Relaxed surfaces of ZrSr5Si6Cu12Se24 (C2)

Miller indices refer to the conventional cell with roughly a = 10.1 Å, b = 22.1 Å, c = 10.1 Å, beta = 101.0°. A slab's termination, or an adsorbate's site, needn't be the most stable one. Unless it was free, the lattice is the bulk crystal's, which may come from another functional.

A (010) slab (12 Cu, 24 Se, 6 Si, 5 Sr and 1 Zr atoms, net moment 2 μB), relaxed in r2SCAN with the first 16 atoms held:
48
Lattice="10.0659 0 0 -1.7711 9.8858 0 0 0 25.4483" pbc="T T F"
Se 7.31 0.665 11.358
Se 7.039 4.33 11.397
Se 1.255 5.556 11.397
Se 0.985 9.221 11.358
Cu -0.213 3.847 12.04
Cu 8.507 6.039 12.04
Cu 4.21 0.974 12.19
Cu 4.085 8.912 12.19
Sr 4.147 4.943 12.622
Sr 0 0 12.682
Si 7.127 2.479 12.751
Si 1.168 7.407 12.751
Se 5.205 2.192 13.982
Se 9.02 2.72 14.006
Se -0.725 7.166 14.006
Se 3.09 7.694 13.982
Se 1.972 4.289 7.615
Se 6.323 5.596 7.615
Se 2.723 0.425 7.813
Se 5.572 9.461 7.813
Si 2.229 2.409 8.852
Si 6.065 7.477 8.852
Sr -0.886 4.943 8.953
Cu 8.856 0.583 9.332
Cu -0.561 9.303 9.332
Cu 5.539 4.31 9.412
Cu 2.755 5.576 9.412
Zr 5.033 0 9.576
Se 0.288 2.18 10.162
Se 4.099 2.63 10.233
Se 4.196 7.256 10.233
Se 8.007 7.705 10.162
Se 2.105 0.589 15.232
Se 2.044 4.348 15.199
Se 6.251 5.537 15.199
Se 6.19 9.297 15.232
Sr 5.033 0 16.285
Cu 4.979 3.969 16.326
Sr -0.886 4.943 16.269
Cu 3.316 5.916 16.326
Cu 9.23 0.963 16.385
Cu -0.935 8.923 16.385
Si 2.079 2.479 16.59
Si 6.215 7.407 16.59
Se 0.176 2.448 17.844
Se 3.984 2.521 17.836
Se 4.311 7.365 17.836
Se 8.119 7.438 17.844
